Relaxed structures from a DFT study of an O vacancy holding one H in amorphous In-Ga oxide (In:Ga = 1:1)

They can include metastable forms and reference structures, such as a clean host or a free molecule. Learned potentials proposed many of the starting structures, and made any amorphous part.

A periodic cell (Ga36HIn36O107, charge +1), relaxed in r2SCAN:
180
Lattice="13.1634 0 0 0 13.1634 0 0 0 13.1634" pbc="T T T"
In 8.466 6.693 0.082
O 11.718 3.173 0.445
O 6.846 5.284 0.36
O 11.776 10.694 0.363
In 0.686 10.111 0.48
Ga 8.551 12.175 0.514
Ga 2.07 0.432 0.644
O 2.599 9.202 0.699
O 6.701 12.598 0.729
O 10.051 5.512 0.879
O 10.344 8.127 0.886
O 10.191 0.071 1.068
O 1.466 11.997 1.134
O 3.837 0.767 1.191
O 1.115 1.897 1.258
O 6.138 2.637 1.257
O 9.253 2.792 1.417
Ga 5.929 8.591 1.647
Ga 4.388 2.457 1.712
O 4.03 4.336 1.698
Ga 5.544 5.457 1.704
In 2.732 7.341 1.708
In 4.862 12.033 1.665
O 7.594 7.754 1.785
O 4.812 7.143 1.917
O 9.087 11.111 1.919
Ga 10.729 3.798 2.024
Ga 11.079 6.773 2.07
In 11.256 11.536 2.267
In 9.059 9.183 2.45
O 5.633 10.199 2.496
Ga 9.756 1.042 2.571
O 1.785 5.692 2.569
O 0.285 10.165 2.632
O 11.856 5.147 2.671
In 7.616 3.217 2.765
O 7.983 1.122 2.913
O 12.78 12.762 2.942
In 0.127 1.612 3.106
O 11.155 2.241 3.145
O 6.748 5.168 3.063
O 3.197 11.527 3.103
Ga 1.236 11.815 3.052
Ga 2.684 4.141 3.191
O 12.611 7.463 3.274
O 9.749 7.319 3.374
O 3.775 2.413 3.452
Ga 0.238 5.671 3.551
Ga 8.184 6.224 3.567
O 2.445 8.364 3.579
O 0.955 3.506 3.744
O 9.272 4.639 3.746
O 10.669 10.039 3.815
O 5.514 12.657 3.813
Ga 0.64 8.888 3.92
O 10.253 12.924 3.957
O 7.673 9.488 4.091
Ga 3.23 9.986 4.109
Ga 6.301 10.809 4.206
O 1.722 0.271 4.272
In 3.745 0.385 4.491
O 6.548 2.742 4.571
In 7.173 0.632 4.725
O 3.613 4.681 4.696
O 1.587 10.428 4.938
In 11.002 8.244 4.955
Ga 4.852 3.34 5.06
O 4.775 9.937 5.13
In 10.846 1.387 5.235
O 7.597 7.019 5.175
In 9.6 11.356 5.206
O 12.85 1.529 5.261
O 7.559 11.786 5.263
O 0.775 5.585 5.378
Ga 9.985 4.878 5.494
O 8.919 1.764 5.705
O 12.967 8.571 5.69
Ga 8.026 8.745 5.721
In 0.321 3.482 5.848
O 4.373 1.783 5.939
O 11.04 6.373 5.898
O 11.198 3.543 5.999
Ga 1.08 0.417 6.085
O 4.812 6.91 6.18
In 2.981 5.819 6.29
O 9.659 9.399 6.277
Ga 6.731 5.978 6.448
O 5.704 4.388 6.497
O 8.418 4.897 6.48
Ga 4.981 8.669 6.484
O 13.046 12.306 6.599
In 0.448 10.315 6.718
O 6.962 0.95 6.828
In 7.436 3.096 6.752
O 2.842 12.818 6.847
O 10.148 12.786 6.885
O 1.464 2.08 7
In 12.904 6.588 6.989
O 6.75 9.067 6.983
Ga 8.88 0.853 7.508
O 1.772 6.937 7.604
In 3.383 1.603 7.726
O 3.186 4.328 7.839
O 13.079 4.416 7.82
O 4.143 9.26 8.004
O 5.555 11.539 8.023
Ga 6.282 0.016 8.232
O 9.221 2.58 8.22
In 11.178 3.433 8.155
O 12.01 10.325 8.234
In 3.368 11.24 8.171
O 6.58 6.34 8.271
In 11.815 12.549 8.276
O 1.543 10.237 8.466
Ga 6.681 10.159 8.495
In 5.052 4.934 8.639
O 11.758 1.519 8.724
O 6.739 3.414 8.841
O 12.271 7.487 8.759
O 5.063 1.147 8.944
O 9.453 7.809 8.996
In 10.172 9.767 8.991
O 7.907 0.334 9.066
In 1.38 3.629 9.107
O 8.302 10.597 9.146
O 10.349 4.974 9.279
Ga 2.135 6.71 9.379
O 2.666 2.102 9.623
O 4.001 6.718 9.627
Ga 10.83 6.72 9.583
Ga 4.44 8.488 9.685
O 0.283 12.934 9.707
In 7.67 7.206 9.824
O 6.27 8.878 9.846
In 0.129 9.339 9.793
In 8.618 3.71 9.943
O 10.536 11.922 9.919
O 3.303 12.216 10.05
Ga 5.794 2.361 10.117
Ga 12.584 1.293 10.376
O 1.869 5.19 10.375
O 4.869 3.976 10.602
O 1.215 7.763 10.583
In 8.521 12.276 10.571
O 0.148 2.894 10.801
O 6.338 11.641 10.848
Ga 1.6 12.233 10.762
O 7.748 5.412 10.915
O 3.624 9.542 10.861
O 11.373 9.469 10.913
Ga 3.134 1.797 11.34
Ga 4.706 12.315 11.29
O 10.027 3.258 11.404
O 7.017 2.837 11.507
O 10.854 6.786 11.472
O 0.621 10.829 11.469
O 4.903 1.076 11.575
In 11.653 11.594 11.681
O 11.753 0.548 11.838
In 3.384 5.064 11.826
O 8.089 8.032 11.755
In 7.036 9.825 11.76
Ga 6.357 4.624 11.853
O 1.966 0.489 11.958
O 8.541 0.519 12.241
In 11.107 4.821 12.227
H 5.028 5.787 12.215
Ga 0.826 6.837 12.173
O 8.753 10.968 12.236
O 2.736 3.178 12.492
O 13.122 5.255 12.547
Ga 11.284 8.412 12.454
Ga 3.84 9.697 12.631
In 10.27 1.713 12.796
In 0.592 3.256 12.875
O 4.098 11.542 12.862
In 6.708 1.3 12.962
O 2.462 6.529 12.95
O 13.032 8.161 13.054
O 5.573 9.088 13.059

A periodic cell (Ga36HIn36O107, charge +1), relaxed in HSE06:
180
Lattice="13.1634 0 0 0 13.1634 0 0 0 13.1634" pbc="T T T"
In 8.435 6.721 0.087
O 6.814 5.319 0.316
O 11.702 3.181 0.441
O 11.811 10.752 0.378
In 0.683 10.107 0.492
Ga 8.53 12.186 0.517
Ga 2.06 0.448 0.634
O 2.583 9.186 0.662
O 6.69 12.635 0.746
O 10.019 5.542 0.871
O 10.369 8.144 0.888
O 10.167 0.097 1.068
O 1.486 12 1.113
O 3.82 0.786 1.206
O 1.08 1.894 1.237
O 6.146 2.628 1.262
O 9.259 2.81 1.448
Ga 5.912 8.631 1.609
Ga 4.402 2.465 1.736
O 4.053 4.342 1.739
Ga 5.555 5.481 1.694
In 2.737 7.344 1.709
O 7.589 7.866 1.677
In 4.844 12.052 1.653
O 4.819 7.163 1.904
O 9.101 11.124 1.905
Ga 10.748 3.79 2.037
Ga 11.057 6.783 2.063
In 11.248 11.558 2.262
In 9.045 9.201 2.438
O 5.617 10.234 2.466
Ga 9.762 1.053 2.578
O 11.862 5.166 2.639
O 1.794 5.707 2.608
O 0.315 10.175 2.647
In 7.611 3.207 2.77
O 12.791 12.773 2.909
O 8 1.14 2.95
O 6.816 5.185 3.005
Ga 1.244 11.828 3.016
In 0.135 1.61 3.111
O 11.171 2.241 3.149
O 3.186 11.526 3.106
Ga 2.686 4.153 3.22
O 12.598 7.477 3.287
O 9.721 7.323 3.358
O 3.782 2.415 3.467
Ga 0.227 5.701 3.555
Ga 8.237 6.167 3.643
O 2.441 8.376 3.556
O 0.972 3.48 3.752
O 9.309 4.616 3.801
O 10.662 10.045 3.787
O 5.498 12.673 3.82
Ga 0.647 8.9 3.941
O 10.273 12.932 3.958
O 7.627 9.464 4.055
Ga 3.219 9.99 4.115
Ga 6.288 10.813 4.177
O 1.724 0.25 4.285
In 3.738 0.408 4.472
O 6.541 2.747 4.578
In 7.164 0.632 4.732
O 3.603 4.662 4.738
In 10.999 8.249 4.936
O 1.604 10.378 4.99
Ga 4.847 3.325 5.096
O 4.78 9.927 5.104
In 10.848 1.395 5.233
O 7.603 7.003 5.194
In 9.611 11.361 5.191
O 7.575 11.784 5.202
O 12.846 1.517 5.264
O 0.744 5.563 5.377
Ga 10.008 4.866 5.545
O 8.931 1.756 5.722
O 12.943 8.58 5.695
Ga 8.009 8.751 5.685
In 0.339 3.463 5.851
O 11.04 6.381 5.895
O 4.36 1.762 5.952
O 11.214 3.53 6.03
Ga 1.074 0.396 6.089
O 4.816 6.917 6.183
O 9.643 9.397 6.204
In 2.998 5.827 6.312
O 5.715 4.381 6.511
O 8.418 4.884 6.49
Ga 6.731 5.972 6.467
Ga 4.988 8.679 6.47
O 13.051 12.287 6.629
In 0.44 10.299 6.74
O 6.973 0.945 6.828
In 7.446 3.088 6.764
O 2.827 12.788 6.883
O 10.152 12.771 6.886
O 1.486 2.057 6.978
In 12.9 6.581 6.981
O 6.754 9.079 6.966
Ga 8.894 0.846 7.508
O 1.76 6.921 7.598
In 3.375 1.537 7.736
O 13.099 4.378 7.825
O 3.195 4.37 7.857
O 4.143 9.264 7.984
O 5.566 11.534 8.03
Ga 6.293 0.009 8.231
O 9.231 2.568 8.233
In 11.2 3.404 8.17
In 3.363 11.219 8.184
O 6.58 6.338 8.279
O 11.999 10.31 8.268
In 11.804 12.526 8.288
O 1.538 10.215 8.474
Ga 6.701 10.158 8.486
In 5.056 4.941 8.65
O 11.748 1.492 8.736
O 6.749 3.411 8.841
O 12.283 7.456 8.756
O 5.08 1.143 8.939
O 7.926 0.295 9.049
O 9.47 7.813 9.018
In 1.408 3.641 9.113
In 10.186 9.767 9.087
O 8.312 10.578 9.169
O 10.357 4.956 9.255
Ga 2.137 6.707 9.374
O 2.69 2.118 9.611
O 3.998 6.737 9.599
Ga 10.839 6.697 9.569
Ga 4.445 8.497 9.666
O 0.262 12.912 9.731
In 7.678 7.208 9.813
O 6.273 8.875 9.824
In 0.14 9.331 9.807
In 8.629 3.715 9.931
O 10.538 11.91 9.957
O 3.298 12.214 10.044
Ga 5.792 2.369 10.106
Ga 12.583 1.284 10.378
O 1.891 5.191 10.379
O 4.88 3.986 10.599
O 1.206 7.745 10.582
In 8.516 12.271 10.583
O 0.176 2.87 10.791
O 3.622 9.544 10.838
O 6.331 11.642 10.85
Ga 1.603 12.228 10.765
O 7.733 5.404 10.874
O 11.392 9.467 10.94
Ga 3.128 1.804 11.335
Ga 4.704 12.322 11.281
O 10.006 3.279 11.422
O 7.006 2.831 11.502
O 10.86 6.771 11.457
O 0.629 10.826 11.472
O 4.894 1.08 11.569
O 8.074 8.025 11.734
In 7.022 9.816 11.742
In 11.693 11.612 11.691
O 11.738 0.562 11.839
Ga 6.36 4.62 11.825
In 3.375 5.061 11.846
O 1.974 0.489 11.95
O 8.53 0.526 12.24
H 4.988 5.797 12.218
Ga 0.819 6.826 12.176
O 8.702 10.973 12.245
In 11.081 4.83 12.257
Ga 11.289 8.374 12.445
O 2.719 3.181 12.482
O 13.103 5.241 12.516
Ga 3.82 9.714 12.606
In 10.257 1.72 12.793
In 6.696 1.306 12.948
In 0.574 3.255 12.858
O 4.096 11.554 12.853
O 2.428 6.494 12.984
O 13.033 8.159 13.048
O 5.546 9.109 13.025

A periodic cell (Ga36HIn36O107, charge -1), relaxed in r2SCAN:
180
Lattice="13.1634 0 0 0 13.1634 0 0 0 13.1634" pbc="T T T"
In 8.52 6.844 0.119
O 6.789 5.656 0.424
O 11.791 10.723 0.364
O 11.751 3.254 0.49
In 0.721 10.175 0.457
Ga 8.491 12.238 0.543
Ga 2.083 0.544 0.564
O 2.632 9.264 0.671
O 6.653 12.736 0.652
O 10.054 5.583 0.914
O 10.382 8.195 0.911
O 1.477 12.094 1.067
O 10.363 0.142 1.158
O 3.81 0.831 1.23
O 1.11 1.971 1.244
O 6.181 2.589 1.288
O 9.273 2.861 1.461
Ga 5.932 8.731 1.554
In 4.86 12.123 1.599
Ga 4.425 2.519 1.703
In 2.735 7.408 1.689
O 7.613 8.002 1.677
O 4.097 4.42 1.758
Ga 5.551 5.619 1.8
O 4.818 7.303 1.984
O 9.07 11.23 1.954
Ga 10.738 3.859 2.067
Ga 11.084 6.827 2.091
In 11.275 11.606 2.253
O 5.677 10.329 2.44
In 9.056 9.282 2.463
Ga 9.797 1.092 2.608
O 1.785 5.75 2.562
O 0.339 10.232 2.629
In 7.607 3.23 2.747
O 11.857 5.21 2.708
O 8.023 1.139 2.925
O 12.803 12.819 2.922
Ga 1.268 11.904 2.964
In 0.117 1.678 3.078
O 6.809 5.23 3.086
O 3.19 11.548 3.085
O 11.166 2.314 3.192
Ga 2.686 4.195 3.183
O 12.605 7.524 3.292
O 3.762 2.475 3.438
O 9.719 7.361 3.378
Ga 0.251 5.713 3.566
O 2.434 8.403 3.568
O 0.947 3.571 3.743
Ga 8.253 6.192 3.688
O 9.32 4.636 3.813
O 10.679 10.073 3.787
O 5.504 12.718 3.808
Ga 0.643 8.952 3.939
O 10.288 12.954 3.972
O 7.659 9.546 4.105
Ga 3.214 10.025 4.117
O 1.724 0.296 4.234
Ga 6.295 10.878 4.178
In 3.735 0.442 4.467
O 6.517 2.791 4.538
In 7.15 0.695 4.707
O 3.595 4.742 4.694
In 10.99 8.269 4.957
O 1.606 10.393 5.015
Ga 4.818 3.377 5.055
O 4.793 9.972 5.093
O 12.848 1.554 5.218
O 7.597 7.049 5.219
In 9.6 11.394 5.186
In 10.854 1.391 5.279
O 7.555 11.85 5.264
O 0.753 5.622 5.397
Ga 9.995 4.871 5.57
O 8.904 1.803 5.701
O 12.93 8.603 5.708
Ga 8.012 8.786 5.724
O 4.32 1.828 5.933
In 0.314 3.503 5.864
O 11.025 6.394 5.917
Ga 1.057 0.413 6.035
O 11.188 3.536 6.081
O 4.808 6.97 6.127
O 9.648 9.445 6.245
In 2.965 5.88 6.293
O 5.659 4.422 6.473
O 8.397 4.93 6.5
Ga 6.648 6.028 6.467
Ga 4.984 8.729 6.475
O 13.027 12.326 6.618
In 0.399 10.332 6.747
O 6.879 1.052 6.788
In 7.406 3.146 6.77
O 2.821 12.786 6.805
O 10.227 12.861 6.803
O 1.466 2.07 6.892
In 12.879 6.602 7.024
O 6.759 9.078 7.012
Ga 8.864 0.848 7.429
O 1.738 6.965 7.627
In 3.317 1.56 7.72
O 3.091 4.366 7.796
O 13.059 4.431 7.846
O 5.528 11.421 7.936
O 4.037 9.218 7.955
Ga 6.256 13.07 8.059
In 11.141 3.438 8.242
In 3.336 11.226 8.165
O 9.172 2.518 8.271
O 6.49 6.331 8.283
O 11.947 10.351 8.288
In 11.775 12.568 8.307
O 1.499 10.248 8.477
Ga 6.706 10.144 8.555
O 11.783 1.541 8.745
In 4.973 4.853 8.669
O 7.992 12.943 8.656
O 4.993 0.938 8.843
O 6.655 3.477 8.799
O 12.243 7.493 8.791
O 9.434 7.794 8.995
In 1.387 3.687 9.139
In 10.142 9.784 9.156
O 10.319 4.95 9.385
Ga 2.113 6.688 9.399
O 2.336 1.894 9.536
O 8.227 10.397 9.498
O 3.979 6.689 9.573
Ga 10.802 6.712 9.607
Ga 4.39 8.465 9.639
O 0.23 12.904 9.735
In 7.641 7.138 9.813
O 6.195 8.822 9.826
In 0.139 9.379 9.832
Ga 5.775 2.197 9.941
O 10.455 11.996 9.962
O 3.281 12.168 10.043
In 8.486 3.539 10.055
O 4.431 3.437 10.259
Ga 12.664 1.334 10.378
O 1.928 5.196 10.454
O 1.186 7.758 10.579
In 8.417 12.518 10.621
O 7.367 1.716 10.69
O 0.058 3.004 10.811
O 3.526 9.475 10.82
O 6.309 11.714 10.8
Ga 1.609 12.315 10.788
O 7.645 5.332 10.914
O 11.393 9.515 10.959
Ga 3.189 2.018 11.179
Ga 4.685 12.402 11.269
O 9.929 3.291 11.537
O 10.847 6.835 11.504
O 0.632 10.882 11.486
O 4.833 1.098 11.572
In 7.116 9.866 11.625
O 8.111 8.036 11.688
In 11.633 11.665 11.694
In 3.626 5.119 11.84
O 1.994 0.622 11.895
O 11.824 0.603 11.852
Ga 6.181 4.906 12.015
H 6.514 3.347 12.169
In 11.08 4.856 12.24
Ga 0.889 6.842 12.184
O 8.719 11.074 12.241
O 8.679 0.535 12.448
O 2.727 3.263 12.482
Ga 11.346 8.442 12.488
O 13.091 5.331 12.581
Ga 3.849 9.745 12.557
In 6.74 1.436 12.774
O 4.062 11.586 12.817
In 10.385 1.744 12.879
In 0.634 3.362 12.861
O 2.525 6.54 12.953
O 5.593 9.178 12.959
O 13.095 8.198 13.064

A periodic cell (Ga36HIn36O107, charge -1), relaxed in HSE06:
180
Lattice="13.1634 0 0 0 13.1634 0 0 0 13.1634" pbc="T T T"
In 8.496 6.869 0.131
O 6.755 5.713 0.404
O 11.824 10.784 0.367
O 11.734 3.258 0.484
In 0.714 10.172 0.472
Ga 8.426 12.204 0.522
Ga 2.071 0.557 0.558
O 2.607 9.245 0.649
O 6.621 12.752 0.662
O 10.027 5.612 0.902
O 10.395 8.21 0.901
O 1.49 12.097 1.057
O 10.395 0.197 1.166
O 3.793 0.844 1.244
O 1.075 1.966 1.225
O 6.194 2.562 1.312
O 9.274 2.877 1.487
O 7.618 8.084 1.62
Ga 5.916 8.745 1.554
In 4.825 12.129 1.591
Ga 4.443 2.515 1.734
In 2.737 7.406 1.694
O 4.114 4.412 1.792
Ga 5.555 5.628 1.804
O 9.088 11.257 1.925
O 4.817 7.309 2
Ga 10.755 3.85 2.073
Ga 11.063 6.838 2.082
In 11.272 11.651 2.233
O 5.662 10.353 2.418
In 9.057 9.313 2.453
Ga 9.805 1.109 2.612
O 1.794 5.758 2.595
O 0.36 10.238 2.637
O 11.863 5.228 2.669
In 7.608 3.221 2.761
Ga 1.276 11.909 2.946
O 12.819 12.826 2.913
O 8.043 1.155 2.965
O 6.852 5.232 3.05
In 0.116 1.676 3.079
O 3.184 11.541 3.077
O 11.18 2.326 3.203
Ga 2.686 4.2 3.209
O 12.596 7.534 3.295
O 9.704 7.375 3.362
O 3.774 2.472 3.459
O 2.428 8.414 3.55
Ga 0.239 5.737 3.563
O 0.961 3.544 3.745
Ga 8.278 6.172 3.717
O 9.348 4.641 3.841
O 10.67 10.092 3.756
O 5.491 12.728 3.828
Ga 0.645 8.961 3.946
O 10.307 12.971 3.982
O 7.622 9.53 4.064
Ga 3.206 10.027 4.115
Ga 6.284 10.884 4.156
O 1.736 0.274 4.252
In 3.735 0.463 4.468
O 6.519 2.787 4.552
In 7.151 0.689 4.72
O 3.583 4.722 4.729
In 10.989 8.279 4.934
O 1.619 10.366 5.041
Ga 4.819 3.365 5.082
O 4.792 9.964 5.071
O 12.842 1.545 5.225
O 7.6 7.041 5.223
In 9.615 11.407 5.174
O 7.576 11.841 5.21
In 10.852 1.407 5.281
O 0.721 5.599 5.388
Ga 10.008 4.875 5.595
O 8.918 1.805 5.726
O 12.912 8.623 5.697
Ga 8 8.793 5.682
In 0.327 3.487 5.862
O 11.024 6.41 5.91
Ga 1.054 0.401 6.038
O 4.327 1.811 5.952
O 11.199 3.54 6.099
O 4.807 6.974 6.128
O 9.638 9.445 6.177
In 2.985 5.878 6.314
O 5.669 4.423 6.473
O 8.395 4.921 6.495
Ga 6.657 6.022 6.473
Ga 4.988 8.733 6.455
O 13.034 12.313 6.642
O 6.91 1.026 6.796
In 7.413 3.139 6.773
In 0.401 10.324 6.755
O 2.815 12.768 6.84
O 10.213 12.846 6.825
O 1.49 2.055 6.867
In 12.875 6.585 7.01
O 6.76 9.086 6.981
Ga 8.877 0.859 7.456
O 1.728 6.947 7.609
In 3.315 1.52 7.727
O 3.106 4.389 7.811
O 13.077 4.398 7.846
O 4.061 9.237 7.941
O 5.551 11.433 7.947
Ga 6.273 13.08 8.093
In 11.156 3.423 8.247
In 3.341 11.216 8.171
O 9.184 2.532 8.284
O 6.495 6.326 8.283
O 11.95 10.337 8.304
In 11.769 12.548 8.314
Ga 6.72 10.137 8.528
O 1.506 10.227 8.47
O 11.77 1.518 8.744
In 4.984 4.85 8.677
O 7.989 13.04 8.746
O 6.656 3.467 8.776
O 12.25 7.462 8.776
O 5.008 0.955 8.851
O 9.446 7.791 9.022
In 1.41 3.696 9.142
In 10.165 9.765 9.2
O 10.323 4.938 9.361
Ga 2.115 6.694 9.385
O 8.255 10.421 9.43
O 2.353 1.908 9.528
O 3.976 6.706 9.528
Ga 10.814 6.689 9.595
Ga 4.408 8.466 9.617
In 7.652 7.118 9.805
O 6.216 8.818 9.8
In 0.157 9.378 9.835
O 0.215 12.89 9.758
Ga 5.782 2.22 9.945
O 10.481 11.959 9.996
O 3.285 12.159 10.038
In 8.491 3.547 10.056
O 4.44 3.447 10.262
Ga 12.655 1.334 10.37
O 1.936 5.208 10.443
O 1.18 7.75 10.572
In 8.44 12.416 10.632
O 7.349 1.83 10.769
O 0.076 2.989 10.794
O 3.549 9.465 10.806
O 6.302 11.684 10.803
Ga 1.62 12.321 10.786
O 7.599 5.312 10.884
O 11.421 9.506 10.97
Ga 3.198 2.022 11.177
Ga 4.689 12.396 11.267
O 9.929 3.302 11.546
O 10.852 6.816 11.489
O 0.654 10.88 11.484
O 4.83 1.086 11.574
In 7.051 9.819 11.627
O 8.082 8.011 11.673
In 11.709 11.683 11.688
O 11.81 0.617 11.84
O 2.007 0.62 11.89
In 3.598 5.123 11.852
Ga 6.15 4.924 12.013
H 6.407 3.374 12.25
Ga 0.88 6.837 12.181
In 11.062 4.86 12.27
O 8.636 11.005 12.256
O 8.67 0.481 12.434
O 2.701 3.267 12.462
Ga 11.348 8.403 12.469
Ga 3.822 9.742 12.547
O 13.081 5.318 12.55
In 6.73 1.434 12.778
In 0.614 3.355 12.841
O 4.062 11.576 12.811
In 10.364 1.739 12.867
O 2.496 6.525 12.978
O 5.552 9.159 12.959
O 13.091 8.197 13.054

A periodic cell (Ga36HIn36O107, charge +1), relaxed in r2SCAN:
180
Lattice="13.1634 0 0 0 13.1634 0 0 0 13.1634" pbc="T T T"
O 11.787 10.574 0.288
O 11.758 3.184 0.5
In 0.777 10.13 0.481
Ga 8.55 12.187 0.503
Ga 2.092 0.434 0.65
O 2.667 9.22 0.73
O 6.714 12.639 0.723
O 10.12 5.511 0.913
O 10.418 8.148 0.91
O 10.221 0.039 1.085
O 3.854 0.74 1.199
O 1.457 12.013 1.151
O 1.132 1.882 1.288
O 6.117 2.654 1.262
O 9.268 2.778 1.388
Ga 5.327 5.423 1.615
Ga 5.965 8.546 1.613
O 7.655 7.695 1.667
In 4.888 12.025 1.661
Ga 4.389 2.403 1.789
O 3.889 4.238 1.813
In 2.724 7.367 1.75
O 9.123 11.087 1.875
Ga 10.726 3.793 2.05
O 4.802 7.156 2.03
Ga 11.111 6.756 2.115
In 11.279 11.476 2.25
In 9.053 9.17 2.431
O 6.88 5.159 2.541
O 5.681 10.185 2.451
Ga 9.771 0.989 2.601
O 1.778 5.72 2.627
O 0.262 10.173 2.613
In 7.63 3.178 2.742
O 11.839 5.126 2.774
O 7.997 1.097 2.929
O 12.755 12.749 2.931
In 0.107 1.599 3.114
O 3.203 11.528 3.101
Ga 1.228 11.825 3.079
O 11.134 2.223 3.164
Ga 2.637 4.119 3.253
O 12.6 7.47 3.285
Ga 8.155 6.238 3.368
O 9.747 7.317 3.362
O 3.803 2.321 3.533
Ga 0.232 5.686 3.598
O 2.408 8.383 3.604
O 9.223 4.643 3.702
O 0.933 3.49 3.765
O 10.671 10.027 3.808
O 5.525 12.646 3.815
Ga 0.61 8.912 3.925
O 7.677 9.493 4.046
O 10.253 12.897 3.988
Ga 3.211 9.995 4.109
Ga 6.299 10.813 4.183
O 1.709 0.258 4.266
In 3.743 0.333 4.542
O 6.563 2.79 4.547
In 7.165 0.654 4.753
O 3.585 4.618 4.756
O 1.554 10.471 4.917
O 7.491 6.971 5.006
In 10.995 8.236 4.958
Ga 4.849 3.286 5.084
O 4.769 9.929 5.097
In 9.575 11.324 5.209
In 10.837 1.364 5.264
O 12.836 1.523 5.266
O 7.549 11.789 5.26
Ga 9.981 4.881 5.437
O 0.766 5.581 5.418
Ga 7.994 8.668 5.641
O 8.922 1.798 5.721
O 12.96 8.584 5.696
In 0.306 3.476 5.868
O 11.047 6.363 5.885
O 4.452 1.723 5.983
O 11.198 3.561 6.006
Ga 1.078 0.422 6.078
O 4.765 6.895 6.17
O 9.611 9.335 6.233
In 2.944 5.808 6.317
O 8.434 4.926 6.444
Ga 6.743 5.955 6.382
O 5.716 4.364 6.518
Ga 4.962 8.655 6.452
O 13.046 12.322 6.623
In 0.432 10.33 6.719
In 7.472 3.134 6.823
O 2.852 12.828 6.819
O 6.99 0.982 6.859
O 6.738 9.071 6.903
O 10.146 12.803 6.894
O 1.491 2.079 6.952
In 12.872 6.577 7.037
Ga 8.888 0.871 7.528
O 1.731 6.919 7.646
In 3.386 1.649 7.729
O 3.196 4.332 7.876
O 13.101 4.41 7.859
O 4.13 9.293 7.954
O 5.577 11.577 8.008
In 3.383 11.264 8.144
O 9.242 2.603 8.245
In 11.193 3.457 8.167
O 6.631 6.391 8.177
O 11.986 10.325 8.232
Ga 6.287 0.054 8.268
In 11.807 12.559 8.29
Ga 6.73 10.181 8.405
O 1.541 10.268 8.462
In 5.062 5.044 8.645
O 11.777 1.535 8.742
O 12.234 7.491 8.805
O 5.099 1.254 8.929
O 6.829 3.57 8.935
In 10.165 9.755 9.047
O 8.338 10.691 9.038
O 7.909 0.405 9.106
O 9.41 7.804 9.089
In 1.416 3.689 9.183
O 10.398 4.985 9.355
Ga 2.156 6.722 9.416
O 4.004 6.793 9.55
O 2.622 2.071 9.623
Ga 4.468 8.549 9.641
Ga 10.804 6.753 9.691
O 6.29 8.953 9.778
In 0.146 9.332 9.772
O 0.25 12.915 9.76
In 7.596 7.15 9.882
O 10.549 11.944 9.945
O 3.33 12.249 10.023
Ga 5.82 2.444 10.12
In 8.735 3.665 10.057
Ga 12.591 1.324 10.399
O 1.956 5.222 10.469
O 4.822 4.023 10.574
H 6.076 6.169 10.624
O 1.22 7.771 10.603
In 8.536 12.308 10.57
O 0.181 2.911 10.84
O 3.637 9.559 10.848
O 6.349 11.707 10.832
Ga 1.634 12.241 10.75
O 11.434 9.486 10.911
Ga 3.152 1.801 11.331
Ga 4.716 12.352 11.291
O 10.247 3.147 11.361
O 8.249 5.395 11.401
O 7.057 2.923 11.486
O 0.686 10.828 11.482
O 4.933 1.113 11.565
Ga 6.465 4.8 11.584
O 10.854 6.847 11.6
In 11.749 11.628 11.644
O 8.072 8.139 11.694
In 6.992 9.883 11.724
O 11.83 0.552 11.895
O 2.011 0.474 11.965
In 3.485 5.01 11.967
In 11.164 4.801 12.23
Ga 0.905 6.817 12.187
O 8.732 10.992 12.219
O 8.561 0.56 12.254
O 2.749 3.138 12.524
O 0.005 5.261 12.587
Ga 11.447 8.62 12.574
Ga 3.87 9.692 12.617
O 4.127 11.541 12.849
In 6.723 1.355 12.948
In 10.327 1.691 12.85
In 0.622 3.251 12.916
O 5.394 5.337 12.947
O 2.558 6.54 12.972
In 8.87 6.858 13.019
O 5.584 9.061 13.037
O 13.16 8.16 13.111
